CaTl2SiSe4 (I-42m)

CaTl2SiSe4 was derived from MgTl2SiSe4 (I-42m; itself a constructed crystal) by replacing Mg by Ca.

Structure relaxed by HSE06 in our DFT code. Relaxed separately: r2SCAN (our DFT code) and the machine-learned potential PET-OMat-S.

Computing times, on virtual CPUs of a shared AMD EPYC server
Method | k-points | One run
HSE06 (our DFT code) | 5×5×5 | 85 s on 4 CPUs
HSE06 (VASP) | 3×3×3 | not given
r2SCAN (our DFT code) | 5×5×5 | 62 s on 1 CPU
GLLB-SC (GPAW) | 5×5×5 | not given
DD-RSH-CAM+SOC (our DFT code) | 3×3×3 | 3.5 min on 4 CPUs
PET-OMat-S | n/a | under 1 s on 1 CPU
One run is the wall time to compute the 8-atom cell from scratch, at fixed geometry with those k-points, plus any analysis of its bands, orbitals and charges, which differs between methods. One run of DD-RSH-CAM+SOC (our DFT code) leaves out the run for its permittivity. Semilocal runs correct the energies, forces and stresses of HSE06 (VASP) for a coarse k-mesh, and a single run's time leaves them out.

Spin-orbit coupling is left out of the properties listed below, though the crystal holds Tl.

The crystal is tetragonal (I-42m). Its primitive cell in JSON:
{"lattice_angstrom": [[-4.0242, 4.0242, 3.5418], [4.0242, -4.0242, 3.5418], [4.0242, 4.0242, -3.5418]], "species": ["Ca", "Si", "Se", "Se", "Se", "Se", "Tl", "Tl"], "fractional": [[0.0, 0.0, 0.0], [0.5, 0.5, 0.0], [0.8533, 0.8533, 0.3257], [0.4724, 0.1467, 0.0], [0.5276, 0.5276, 0.6743], [0.1467, 0.4724, 0.0], [0.0, 0.5, 0.5], [0.5, 0.0, 0.5]]}

At 0 K, PBEsol in our DFT code finds almost no stiffness against one strain.

Property | Method and value
Band gap (eV) | HSE06 gives 1.53, r2SCAN gives 1.28
Formation energy (eV/atom) | HSE06 gives −0.901, r2SCAN gives −0.950, PET-OMat-S gives −0.817
Volume per atom (Å³) | HSE06 gives 28.68, r2SCAN gives 28.31, PET-OMat-S gives 29.18
Harmonic-mean electron mass (m_e) | r2SCAN gives 0.462
Harmonic-mean hole mass (m_e) | r2SCAN gives 0.64

In HSE06 the gap is direct. PBEsol in our DFT code disagrees on the band gap, giving 0.66 eV. GLLB-SC in the program GPAW disagrees on the band gap, giving 2.11 eV.